Relaxed structures from a DFT study of Al at the Σ13 (510)[001] symmetric tilt grain boundary in fcc Cu

They can include metastable forms and reference structures, such as a clean host or a free molecule. Learned potentials proposed many of the starting structures, and made any amorphous part.

A periodic cell (Cu204), relaxed in r2SCAN with the first 36 atoms held:
204
Lattice="10.727 0 0 0 9.1162 0 0 0 24.288" pbc="T T T"
Cu 2.682 0.606 0
Cu 6.257 0.606 0
Cu 9.833 0.606 0
Cu 0.894 4.289 0
Cu 4.47 4.289 0
Cu 8.045 4.289 0
Cu 2.682 6.128 0
Cu 6.257 6.128 0
Cu 9.833 6.128 0
Cu 0.894 7.963 0
Cu 4.47 7.963 0
Cu 8.045 7.963 0
Cu 2.682 2.718 1.156
Cu 6.257 2.718 1.156
Cu 9.833 2.718 1.156
Cu 0.894 0.916 1.518
Cu 4.47 0.916 1.518
Cu 8.045 0.916 1.518
Cu 2.682 8.123 1.769
Cu 6.257 8.123 1.769
Cu 9.833 8.123 1.769
Cu 0.894 6.397 1.901
Cu 4.47 6.397 1.901
Cu 8.045 6.397 1.901
Cu 0.894 6.397 22.387
Cu 4.47 6.397 22.387
Cu 8.045 6.397 22.387
Cu 2.682 8.123 22.519
Cu 6.257 8.123 22.519
Cu 9.833 8.123 22.519
Cu 0.894 0.916 22.77
Cu 4.47 0.916 22.77
Cu 8.045 0.916 22.77
Cu 2.682 2.718 23.132
Cu 6.257 2.718 23.132
Cu 9.833 2.718 23.132
Cu 2.682 4.81 2.245
Cu 6.258 4.81 2.245
Cu 9.833 4.81 2.245
Cu 0.895 3.079 2.746
Cu 4.471 3.079 2.747
Cu 8.046 3.079 2.747
Cu 2.683 1.214 3.154
Cu 6.259 1.213 3.155
Cu 9.834 1.213 3.154
Cu 0.895 8.515 3.488
Cu 4.471 8.515 3.488
Cu 8.047 8.515 3.488
Cu 2.683 6.787 3.809
Cu 6.259 6.787 3.809
Cu 9.834 6.787 3.809
Cu 0.896 5.117 4.112
Cu 4.472 5.117 4.112
Cu 8.047 5.117 4.112
Cu 2.684 3.381 4.45
Cu 6.26 3.381 4.45
Cu 9.836 3.381 4.45
Cu 0.897 1.587 4.828
Cu 4.473 1.587 4.828
Cu 8.048 1.587 4.828
Cu 2.686 8.915 5.214
Cu 6.261 8.914 5.214
Cu 9.837 8.915 5.214
Cu 0.898 7.159 5.593
Cu 4.474 7.159 5.593
Cu 8.049 7.159 5.593
Cu 2.686 5.421 5.924
Cu 6.262 5.421 5.924
Cu 9.837 5.421 5.924
Cu 0.899 3.693 6.222
Cu 4.474 3.692 6.223
Cu 8.05 3.692 6.223
Cu 2.687 1.954 6.553
Cu 6.262 1.954 6.553
Cu 9.838 1.954 6.553
Cu 0.899 0.198 6.932
Cu 4.475 0.199 6.932
Cu 8.051 0.199 6.932
Cu 2.688 7.526 7.318
Cu 6.264 7.526 7.319
Cu 9.839 7.526 7.318
Cu 0.9 5.732 7.696
Cu 4.476 5.732 7.696
Cu 8.052 5.732 7.696
Cu 2.688 3.997 8.034
Cu 6.264 3.996 8.034
Cu 9.839 3.997 8.034
Cu 0.902 2.326 8.337
Cu 4.477 2.326 8.337
Cu 8.053 2.326 8.337
Cu 2.689 0.598 8.659
Cu 6.265 0.598 8.659
Cu 9.841 0.598 8.659
Cu 0.902 7.9 8.992
Cu 4.478 7.9 8.992
Cu 8.053 7.9 8.992
Cu 2.689 6.034 9.399
Cu 6.265 6.034 9.4
Cu 9.84 6.035 9.399
Cu 0.902 4.303 9.9
Cu 4.478 4.303 9.9
Cu 8.053 4.303 9.901
Cu 2.69 2.715 10.243
Cu 6.266 2.715 10.243
Cu 9.842 2.715 10.243
Cu 0.903 0.99 10.378
Cu 4.479 0.99 10.378
Cu 8.055 0.991 10.378
Cu 2.691 8.197 10.63
Cu 6.267 8.197 10.63
Cu 9.842 8.197 10.63
Cu 0.901 6.395 10.989
Cu 4.478 6.395 10.989
Cu 8.053 6.396 10.989
Cu 2.691 1.15 12.147
Cu 6.267 1.15 12.148
Cu 9.843 1.15 12.148
Cu 0.904 2.984 12.145
Cu 4.479 2.984 12.145
Cu 8.055 2.984 12.145
Cu 2.69 4.824 12.136
Cu 6.265 4.823 12.133
Cu 9.841 4.824 12.137
Cu 0.904 8.507 12.148
Cu 4.48 8.507 12.148
Cu 8.055 8.507 12.148
Cu 0.904 6.394 13.3
Cu 4.479 6.395 13.3
Cu 8.055 6.395 13.3
Cu 2.692 8.197 13.666
Cu 6.268 8.197 13.666
Cu 9.843 8.196 13.665
Cu 0.904 0.991 13.916
Cu 4.479 0.991 13.916
Cu 8.055 0.991 13.916
Cu 2.692 2.717 14.046
Cu 6.267 2.718 14.046
Cu 9.843 2.717 14.046
Cu 0.905 4.304 14.39
Cu 4.48 4.304 14.39
Cu 8.056 4.304 14.389
Cu 2.691 6.034 14.893
Cu 6.267 6.033 14.892
Cu 9.843 6.034 14.892
Cu 0.903 7.9 15.299
Cu 4.479 7.9 15.3
Cu 8.054 7.9 15.3
Cu 2.69 0.599 15.633
Cu 6.266 0.599 15.633
Cu 9.841 0.599 15.632
Cu 0.901 2.328 15.954
Cu 4.477 2.328 15.954
Cu 8.053 2.328 15.954
Cu 2.69 3.996 16.258
Cu 6.266 3.996 16.257
Cu 9.841 3.996 16.257
Cu 0.901 5.732 16.595
Cu 4.477 5.732 16.595
Cu 8.053 5.732 16.595
Cu 2.689 7.527 16.971
Cu 6.265 7.527 16.971
Cu 9.841 7.527 16.971
Cu 0.9 0.2 17.358
Cu 4.476 0.2 17.358
Cu 8.051 0.2 17.358
Cu 2.687 1.953 17.738
Cu 6.263 1.954 17.738
Cu 9.838 1.953 17.738
Cu 0.899 3.692 18.07
Cu 4.474 3.692 18.07
Cu 8.05 3.692 18.07
Cu 2.687 5.421 18.364
Cu 6.263 5.421 18.364
Cu 9.838 5.421 18.364
Cu 0.898 7.16 18.697
Cu 4.474 7.16 18.696
Cu 8.05 7.16 18.696
Cu 2.685 8.913 19.076
Cu 6.261 8.913 19.076
Cu 9.837 8.913 19.076
Cu 0.896 1.586 19.464
Cu 4.472 1.586 19.464
Cu 8.048 1.587 19.463
Cu 2.684 3.381 19.839
Cu 6.26 3.381 19.839
Cu 9.836 3.381 19.839
Cu 0.896 5.118 20.177
Cu 4.471 5.118 20.176
Cu 8.047 5.118 20.177
Cu 2.684 6.786 20.48
Cu 6.26 6.786 20.48
Cu 9.835 6.786 20.48
Cu 0.896 8.514 20.802
Cu 4.471 8.514 20.802
Cu 8.047 8.514 20.802
Cu 2.683 1.213 21.135
Cu 6.259 1.213 21.134
Cu 9.834 1.213 21.135
Cu 0.894 3.079 21.541
Cu 4.47 3.079 21.541
Cu 8.046 3.079 21.541
Cu 2.681 4.81 22.044
Cu 6.256 4.809 22.044
Cu 9.832 4.81 22.045

A slab (AlCu203), relaxed in r2SCAN with the first 36 atoms held:
204
Lattice="10.727 0 0 0 9.1162 0 0 0 36.42" pbc="T T F"
Cu 0.897 6.409 17.013
Cu 4.473 6.409 17.013
Cu 8.048 6.409 17.013
Cu 2.685 8.138 17.146
Cu 6.261 8.138 17.146
Cu 9.836 8.138 17.146
Cu 0.897 0.931 17.391
Cu 4.473 0.931 17.391
Cu 8.048 0.931 17.391
Cu 2.685 2.721 17.74
Cu 6.261 2.721 17.74
Cu 9.836 2.721 17.74
Cu 2.685 0.624 18.911
Cu 6.261 0.624 18.911
Cu 9.836 0.624 18.911
Cu 0.897 4.307 18.859
Cu 4.473 4.307 18.859
Cu 8.048 4.307 18.859
Cu 2.685 6.146 18.915
Cu 6.261 6.146 18.915
Cu 9.836 6.146 18.915
Cu 0.897 7.982 18.912
Cu 4.473 7.982 18.912
Cu 8.048 7.982 18.912
Cu 2.685 2.747 20.052
Cu 6.261 2.747 20.052
Cu 9.836 2.747 20.052
Cu 0.897 0.942 20.418
Cu 4.473 0.942 20.418
Cu 8.048 0.942 20.418
Cu 2.685 8.139 20.676
Cu 6.261 8.139 20.676
Cu 9.836 8.139 20.676
Cu 0.897 6.412 20.809
Cu 4.473 6.412 20.809
Cu 8.048 6.412 20.809
Cu 0.905 8.714 6.47
Cu 4.484 8.674 6.477
Cu 8.053 8.674 6.476
Cu 6.268 1.249 6.792
Cu 2.708 1.28 6.791
Cu 9.829 1.28 6.791
Cu 0.905 2.992 7.099
Cu 4.502 2.988 7.111
Cu 8.033 2.987 7.11
Cu 2.712 4.703 7.422
Cu 6.267 4.738 7.428
Cu 9.822 4.702 7.42
Al 0.905 6.465 7.615
Cu 4.475 6.478 7.71
Cu 8.06 6.479 7.709
Cu 9.841 8.217 8.05
Cu 2.696 8.218 8.05
Cu 6.269 8.2 8.06
Cu 0.905 0.919 8.487
Cu 4.487 0.897 8.487
Cu 8.05 0.895 8.486
Cu 2.704 2.654 8.83
Cu 6.268 2.657 8.828
Cu 9.832 2.653 8.829
Cu 0.904 4.398 9.138
Cu 4.487 4.411 9.144
Cu 8.049 4.41 9.142
Cu 2.693 6.15 9.473
Cu 6.268 6.152 9.474
Cu 9.841 6.152 9.473
Cu 0.904 7.899 9.84
Cu 4.48 7.895 9.842
Cu 8.056 7.895 9.842
Cu 2.692 0.533 10.214
Cu 6.268 0.533 10.219
Cu 9.842 0.532 10.213
Cu 0.903 2.3 10.58
Cu 4.483 2.298 10.581
Cu 8.051 2.296 10.581
Cu 2.694 4.046 10.911
Cu 6.267 4.046 10.919
Cu 9.838 4.046 10.911
Cu 0.902 5.785 11.232
Cu 4.48 5.784 11.244
Cu 8.051 5.786 11.244
Cu 2.692 7.537 11.587
Cu 6.266 7.533 11.587
Cu 9.839 7.536 11.587
Cu 0.902 0.184 11.961
Cu 4.478 0.183 11.961
Cu 8.052 0.182 11.961
Cu 2.689 1.947 12.333
Cu 6.264 1.946 12.34
Cu 9.84 1.947 12.333
Cu 0.901 3.703 12.683
Cu 4.476 3.701 12.686
Cu 8.052 3.702 12.687
Cu 2.688 5.443 13.004
Cu 6.264 5.441 13.013
Cu 9.84 5.443 13.004
Cu 0.9 7.177 13.329
Cu 4.477 7.177 13.336
Cu 8.052 7.177 13.336
Cu 2.688 8.924 13.691
Cu 6.263 8.921 13.691
Cu 9.838 8.924 13.69
Cu 0.899 1.593 14.068
Cu 4.474 1.591 14.069
Cu 8.052 1.591 14.069
Cu 2.687 3.385 14.447
Cu 6.263 3.384 14.449
Cu 9.839 3.385 14.447
Cu 0.899 5.127 14.8
Cu 4.473 5.127 14.802
Cu 8.052 5.127 14.802
Cu 2.685 6.802 15.111
Cu 6.262 6.802 15.114
Cu 9.839 6.802 15.111
Cu 0.898 8.529 15.425
Cu 4.474 8.53 15.428
Cu 8.05 8.53 15.428
Cu 2.685 1.22 15.748
Cu 6.262 1.22 15.746
Cu 9.837 1.22 15.747
Cu 0.898 3.087 16.153
Cu 4.473 3.087 16.153
Cu 8.049 3.086 16.152
Cu 2.684 4.819 16.668
Cu 6.26 4.819 16.667
Cu 9.836 4.819 16.669
Cu 2.684 4.826 21.162
Cu 6.26 4.825 21.164
Cu 9.836 4.825 21.163
Cu 0.898 3.093 21.657
Cu 4.473 3.093 21.657
Cu 8.049 3.093 21.657
Cu 2.685 1.237 22.054
Cu 6.261 1.238 22.055
Cu 9.837 1.237 22.054
Cu 0.898 8.54 22.382
Cu 4.473 8.541 22.383
Cu 8.049 8.541 22.383
Cu 2.685 6.806 22.713
Cu 6.26 6.807 22.714
Cu 9.836 6.806 22.714
Cu 0.897 5.13 23.021
Cu 4.473 5.13 23.021
Cu 8.048 5.13 23.021
Cu 2.686 3.392 23.364
Cu 6.261 3.392 23.365
Cu 9.837 3.392 23.365
Cu 0.898 1.601 23.741
Cu 4.474 1.601 23.741
Cu 8.05 1.601 23.741
Cu 2.687 8.937 24.112
Cu 6.263 8.937 24.112
Cu 9.838 8.937 24.112
Cu 0.899 7.186 24.48
Cu 4.475 7.186 24.48
Cu 8.051 7.186 24.48
Cu 2.687 5.441 24.822
Cu 6.263 5.441 24.822
Cu 9.839 5.441 24.822
Cu 0.9 3.707 25.139
Cu 4.476 3.707 25.139
Cu 8.052 3.707 25.139
Cu 2.689 1.966 25.476
Cu 6.264 1.966 25.476
Cu 9.84 1.966 25.476
Cu 0.9 0.203 25.846
Cu 4.476 0.203 25.845
Cu 8.051 0.203 25.845
Cu 2.689 7.544 26.219
Cu 6.265 7.544 26.219
Cu 9.84 7.545 26.219
Cu 0.901 5.791 26.583
Cu 4.476 5.791 26.582
Cu 8.052 5.791 26.582
Cu 2.688 4.056 26.928
Cu 6.264 4.056 26.928
Cu 9.839 4.056 26.928
Cu 0.901 2.325 27.253
Cu 4.476 2.325 27.253
Cu 8.052 2.325 27.253
Cu 2.688 0.57 27.58
Cu 6.263 0.57 27.58
Cu 9.839 0.57 27.58
Cu 0.9 7.915 27.935
Cu 4.476 7.915 27.935
Cu 8.052 7.915 27.935
Cu 2.687 6.099 28.364
Cu 6.263 6.099 28.364
Cu 9.838 6.099 28.363
Cu 0.899 4.376 28.701
Cu 4.475 4.376 28.701
Cu 8.051 4.376 28.701
Cu 2.688 2.634 28.97
Cu 6.263 2.634 28.97
Cu 9.839 2.634 28.97
Cu 0.9 0.897 29.287
Cu 4.476 0.897 29.288
Cu 8.051 0.898 29.288
Cu 2.688 8.278 29.614
Cu 6.263 8.278 29.614
Cu 9.839 8.278 29.614
Cu 0.899 6.571 29.938
Cu 4.475 6.571 29.938
Cu 8.051 6.571 29.938

A slab (AlCu203), relaxed in r2SCAN with the first 36 atoms held:
204
Lattice="10.727 0 0 0 9.1162 0 0 0 36.42" pbc="T T F"
Cu 0.897 6.409 17.013
Cu 4.473 6.409 17.013
Cu 8.048 6.409 17.013
Cu 2.685 8.138 17.146
Cu 6.261 8.138 17.146
Cu 9.836 8.138 17.146
Cu 0.897 0.931 17.391
Cu 4.473 0.931 17.391
Cu 8.048 0.931 17.391
Cu 2.685 2.721 17.74
Cu 6.261 2.721 17.74
Cu 9.836 2.721 17.74
Cu 2.685 0.624 18.911
Cu 6.261 0.624 18.911
Cu 9.836 0.624 18.911
Cu 0.897 4.307 18.859
Cu 4.473 4.307 18.859
Cu 8.048 4.307 18.859
Cu 2.685 6.146 18.915
Cu 6.261 6.146 18.915
Cu 9.836 6.146 18.915
Cu 0.897 7.982 18.912
Cu 4.473 7.982 18.912
Cu 8.048 7.982 18.912
Cu 2.685 2.747 20.052
Cu 6.261 2.747 20.052
Cu 9.836 2.747 20.052
Cu 0.897 0.942 20.418
Cu 4.473 0.942 20.418
Cu 8.048 0.942 20.418
Cu 2.685 8.139 20.676
Cu 6.261 8.139 20.676
Cu 9.836 8.139 20.676
Cu 0.897 6.412 20.809
Cu 4.473 6.412 20.809
Cu 8.048 6.412 20.809
Cu 0.897 8.678 6.478
Cu 4.489 8.679 6.478
Cu 8.056 8.657 6.48
Cu 2.693 1.263 6.789
Cu 6.28 1.252 6.794
Cu 9.832 1.251 6.793
Cu 0.893 2.978 7.101
Cu 4.492 2.98 7.101
Cu 8.056 2.989 7.109
Al 2.692 4.739 7.332
Cu 6.267 4.729 7.421
Cu 9.846 4.729 7.422
Cu 0.899 6.486 7.706
Cu 4.487 6.486 7.704
Cu 8.056 6.475 7.713
Cu 2.693 8.21 8.054
Cu 6.273 8.203 8.063
Cu 9.84 8.203 8.063
Cu 0.899 0.892 8.485
Cu 4.487 0.893 8.486
Cu 8.056 0.895 8.486
Cu 2.693 2.648 8.829
Cu 6.272 2.657 8.824
Cu 9.839 2.656 8.823
Cu 0.9 4.414 9.142
Cu 4.485 4.413 9.142
Cu 8.056 4.413 9.136
Cu 2.692 6.156 9.481
Cu 6.272 6.15 9.478
Cu 9.839 6.151 9.478
Cu 0.9 7.894 9.842
Cu 4.484 7.895 9.843
Cu 8.056 7.894 9.845
Cu 2.692 0.526 10.214
Cu 6.272 0.534 10.219
Cu 9.84 0.532 10.218
Cu 0.899 2.299 10.57
Cu 4.484 2.298 10.57
Cu 8.055 2.3 10.578
Cu 6.272 4.046 10.915
Cu 9.837 4.047 10.916
Cu 2.692 4.051 10.899
Cu 0.898 5.789 11.242
Cu 4.483 5.789 11.243
Cu 8.053 5.785 11.246
Cu 2.691 7.536 11.59
Cu 6.269 7.536 11.59
Cu 9.839 7.534 11.59
Cu 0.902 0.185 11.956
Cu 4.477 0.186 11.957
Cu 8.053 0.184 11.963
Cu 6.264 1.947 12.334
Cu 9.841 1.948 12.335
Cu 2.689 1.951 12.326
Cu 0.902 3.702 12.678
Cu 4.475 3.702 12.678
Cu 8.052 3.701 12.69
Cu 2.688 5.441 13.001
Cu 6.264 5.442 13.01
Cu 9.84 5.441 13.01
Cu 0.9 7.18 13.334
Cu 4.476 7.18 13.334
Cu 8.052 7.178 13.339
Cu 2.688 8.927 13.689
Cu 6.262 8.923 13.691
Cu 9.84 8.924 13.691
Cu 0.901 1.593 14.065
Cu 4.474 1.592 14.065
Cu 8.051 1.591 14.067
Cu 2.687 3.384 14.447
Cu 6.26 3.385 14.447
Cu 9.841 3.384 14.447
Cu 0.901 5.127 14.798
Cu 4.473 5.127 14.799
Cu 8.051 5.127 14.802
Cu 2.687 6.803 15.109
Cu 6.261 6.802 15.113
Cu 9.839 6.802 15.113
Cu 0.899 8.531 15.427
Cu 4.474 8.531 15.428
Cu 8.05 8.532 15.427
Cu 2.686 1.22 15.747
Cu 6.261 1.221 15.746
Cu 9.838 1.221 15.746
Cu 0.898 3.087 16.153
Cu 4.473 3.086 16.152
Cu 8.049 3.086 16.151
Cu 2.685 4.82 16.669
Cu 6.259 4.819 16.666
Cu 9.836 4.819 16.667
Cu 2.685 4.825 21.164
Cu 6.26 4.825 21.163
Cu 9.835 4.826 21.163
Cu 0.898 3.093 21.657
Cu 4.473 3.093 21.657
Cu 8.049 3.094 21.657
Cu 2.685 1.237 22.054
Cu 6.261 1.238 22.054
Cu 9.836 1.238 22.054
Cu 0.898 8.541 22.382
Cu 4.473 8.541 22.382
Cu 8.049 8.541 22.384
Cu 2.685 6.806 22.714
Cu 6.261 6.807 22.714
Cu 9.836 6.807 22.714
Cu 0.897 5.13 23.021
Cu 4.473 5.13 23.021
Cu 8.048 5.13 23.022
Cu 2.686 3.392 23.365
Cu 6.262 3.392 23.365
Cu 9.837 3.392 23.365
Cu 0.898 1.601 23.741
Cu 4.474 1.601 23.741
Cu 8.05 1.601 23.741
Cu 2.687 8.937 24.112
Cu 6.262 8.938 24.113
Cu 9.839 8.938 24.113
Cu 0.9 7.186 24.48
Cu 4.475 7.186 24.48
Cu 8.051 7.186 24.481
Cu 2.688 5.441 24.822
Cu 6.263 5.441 24.823
Cu 9.839 5.441 24.822
Cu 0.9 3.707 25.139
Cu 4.476 3.707 25.139
Cu 8.052 3.707 25.14
Cu 2.689 1.966 25.477
Cu 6.264 1.966 25.477
Cu 9.84 1.966 25.476
Cu 0.9 0.204 25.846
Cu 4.476 0.204 25.846
Cu 8.052 0.204 25.845
Cu 2.689 7.545 26.22
Cu 6.264 7.544 26.22
Cu 9.84 7.545 26.22
Cu 0.901 5.792 26.583
Cu 4.476 5.792 26.583
Cu 8.052 5.791 26.583
Cu 2.688 4.057 26.929
Cu 6.264 4.057 26.929
Cu 9.839 4.057 26.929
Cu 0.9 2.325 27.254
Cu 4.476 2.326 27.254
Cu 8.052 2.325 27.254
Cu 2.688 0.57 27.58
Cu 6.263 0.57 27.58
Cu 9.839 0.57 27.58
Cu 0.9 7.915 27.935
Cu 4.476 7.915 27.936
Cu 8.052 7.915 27.935
Cu 2.687 6.1 28.364
Cu 6.262 6.099 28.364
Cu 9.838 6.1 28.364
Cu 0.899 4.377 28.701
Cu 4.475 4.377 28.701
Cu 8.051 4.376 28.702
Cu 2.688 2.634 28.971
Cu 6.263 2.634 28.971
Cu 9.839 2.634 28.971
Cu 0.9 0.898 29.288
Cu 4.476 0.898 29.288
Cu 8.051 0.898 29.288
Cu 2.687 8.278 29.615
Cu 6.263 8.278 29.615
Cu 9.839 8.278 29.615
Cu 0.899 6.572 29.939
Cu 4.475 6.572 29.939
Cu 8.051 6.571 29.939

A slab (AlCu203), relaxed in r2SCAN with the first 36 atoms held:
204
Lattice="10.727 0 0 0 9.1162 0 0 0 36.42" pbc="T T F"
Cu 0.897 6.409 17.013
Cu 4.473 6.409 17.013
Cu 8.048 6.409 17.013
Cu 2.685 8.138 17.146
Cu 6.261 8.138 17.146
Cu 9.836 8.138 17.146
Cu 0.897 0.931 17.391
Cu 4.473 0.931 17.391
Cu 8.048 0.931 17.391
Cu 2.685 2.721 17.74
Cu 6.261 2.721 17.74
Cu 9.836 2.721 17.74
Cu 2.685 0.624 18.911
Cu 6.261 0.624 18.911
Cu 9.836 0.624 18.911
Cu 0.897 4.307 18.859
Cu 4.473 4.307 18.859
Cu 8.048 4.307 18.859
Cu 2.685 6.146 18.915
Cu 6.261 6.146 18.915
Cu 9.836 6.146 18.915
Cu 0.897 7.982 18.912
Cu 4.473 7.982 18.912
Cu 8.048 7.982 18.912
Cu 2.685 2.747 20.052
Cu 6.261 2.747 20.052
Cu 9.836 2.747 20.052
Cu 0.897 0.942 20.418
Cu 4.473 0.942 20.418
Cu 8.048 0.942 20.418
Cu 2.685 8.139 20.676
Cu 6.261 8.139 20.676
Cu 9.836 8.139 20.676
Cu 0.897 6.412 20.809
Cu 4.473 6.412 20.809
Cu 8.048 6.412 20.809
Cu 0.905 8.672 6.482
Cu 4.491 8.662 6.481
Cu 8.047 8.661 6.482
Cu 2.702 1.247 6.787
Cu 9.836 1.247 6.788
Cu 6.269 1.255 6.793
Al 0.906 3.013 7.019
Cu 4.479 2.989 7.105
Cu 8.059 2.989 7.106
Cu 2.705 4.742 7.423
Cu 6.269 4.726 7.428
Cu 9.834 4.741 7.423
Cu 0.905 6.476 7.704
Cu 4.493 6.478 7.717
Cu 8.046 6.478 7.718
Cu 2.7 8.194 8.06
Cu 6.269 8.207 8.072
Cu 9.838 8.195 8.06
Cu 0.906 0.888 8.489
Cu 4.485 0.894 8.485
Cu 8.053 0.894 8.485
Cu 2.698 2.659 8.826
Cu 6.269 2.659 8.82
Cu 9.839 2.659 8.826
Cu 0.905 4.423 9.146
Cu 4.486 4.414 9.142
Cu 8.053 4.414 9.142
Cu 6.268 6.15 9.48
Cu 9.837 6.15 9.479
Cu 2.699 6.151 9.479
Cu 0.904 7.884 9.837
Cu 4.485 7.894 9.848
Cu 8.052 7.892 9.847
Cu 2.697 0.531 10.208
Cu 6.268 0.536 10.219
Cu 9.839 0.531 10.209
Cu 0.904 2.307 10.557
Cu 4.485 2.301 10.576
Cu 8.049 2.302 10.577
Cu 6.267 4.047 10.918
Cu 2.697 4.051 10.912
Cu 9.839 4.051 10.912
Cu 0.903 5.789 11.248
Cu 4.482 5.786 11.249
Cu 8.051 5.785 11.249
Cu 2.691 7.537 11.585
Cu 6.267 7.535 11.591
Cu 9.842 7.535 11.585
Cu 0.902 0.189 11.947
Cu 4.477 0.185 11.958
Cu 8.055 0.186 11.959
Cu 2.687 1.948 12.325
Cu 6.265 1.947 12.339
Cu 9.843 1.948 12.325
Cu 0.901 3.7 12.677
Cu 4.476 3.701 12.686
Cu 8.053 3.7 12.686
Cu 2.688 5.444 13.007
Cu 6.265 5.442 13.014
Cu 9.841 5.444 13.007
Cu 0.901 7.184 13.336
Cu 4.475 7.18 13.338
Cu 8.054 7.18 13.338
Cu 2.686 8.925 13.688
Cu 6.263 8.924 13.688
Cu 9.841 8.925 13.687
Cu 0.9 1.591 14.064
Cu 4.472 1.592 14.065
Cu 8.054 1.591 14.065
Cu 2.686 3.384 14.446
Cu 6.263 3.385 14.448
Cu 9.841 3.384 14.445
Cu 0.899 5.127 14.797
Cu 4.473 5.127 14.801
Cu 8.053 5.127 14.801
Cu 2.686 6.803 15.112
Cu 6.262 6.803 15.113
Cu 9.839 6.803 15.113
Cu 0.898 8.531 15.429
Cu 4.474 8.532 15.427
Cu 8.05 8.532 15.427
Cu 2.685 1.22 15.746
Cu 6.262 1.221 15.744
Cu 9.838 1.22 15.746
Cu 0.898 3.086 16.152
Cu 4.473 3.086 16.151
Cu 8.05 3.086 16.151
Cu 2.684 4.819 16.668
Cu 6.261 4.819 16.665
Cu 9.837 4.819 16.668
Cu 2.685 4.826 21.164
Cu 6.26 4.825 21.164
Cu 9.836 4.826 21.164
Cu 0.898 3.093 21.658
Cu 4.474 3.094 21.657
Cu 8.049 3.094 21.658
Cu 2.685 1.238 22.054
Cu 6.261 1.238 22.055
Cu 9.836 1.238 22.054
Cu 0.898 8.541 22.382
Cu 4.474 8.541 22.383
Cu 8.049 8.542 22.383
Cu 2.685 6.807 22.714
Cu 6.261 6.807 22.714
Cu 9.836 6.807 22.714
Cu 0.897 5.131 23.021
Cu 4.473 5.13 23.021
Cu 8.048 5.13 23.021
Cu 2.686 3.392 23.365
Cu 6.262 3.392 23.365
Cu 9.837 3.393 23.365
Cu 0.898 1.601 23.741
Cu 4.474 1.602 23.741
Cu 8.05 1.602 23.741
Cu 2.687 8.938 24.112
Cu 6.263 8.938 24.113
Cu 9.839 8.938 24.113
Cu 0.9 7.186 24.48
Cu 4.475 7.186 24.48
Cu 8.051 7.186 24.48
Cu 2.688 5.442 24.822
Cu 6.263 5.442 24.822
Cu 9.839 5.441 24.822
Cu 0.9 3.707 25.139
Cu 4.476 3.707 25.139
Cu 8.052 3.707 25.14
Cu 2.689 1.966 25.476
Cu 6.264 1.966 25.477
Cu 9.84 1.966 25.476
Cu 0.901 0.204 25.846
Cu 4.476 0.204 25.845
Cu 8.052 0.204 25.845
Cu 2.689 7.545 26.219
Cu 6.265 7.545 26.22
Cu 9.84 7.545 26.219
Cu 0.901 5.792 26.582
Cu 4.476 5.792 26.583
Cu 8.052 5.792 26.583
Cu 2.688 4.057 26.928
Cu 6.264 4.058 26.928
Cu 9.84 4.057 26.928
Cu 0.901 2.326 27.253
Cu 4.476 2.326 27.253
Cu 8.052 2.326 27.253
Cu 2.688 0.57 27.579
Cu 6.264 0.57 27.58
Cu 9.839 0.57 27.579
Cu 0.9 7.915 27.935
Cu 4.476 7.915 27.935
Cu 8.052 7.915 27.935
Cu 2.687 6.1 28.363
Cu 6.263 6.1 28.363
Cu 9.838 6.1 28.363
Cu 0.899 4.377 28.7
Cu 4.475 4.377 28.7
Cu 8.051 4.377 28.7
Cu 2.688 2.634 28.969
Cu 6.264 2.635 28.969
Cu 9.839 2.635 28.969
Cu 0.9 0.898 29.286
Cu 4.476 0.898 29.287
Cu 8.051 0.898 29.287
Cu 2.688 8.278 29.613
Cu 6.264 8.278 29.614
Cu 9.839 8.278 29.613
Cu 0.899 6.572 29.938
Cu 4.475 6.572 29.938
Cu 8.051 6.572 29.938
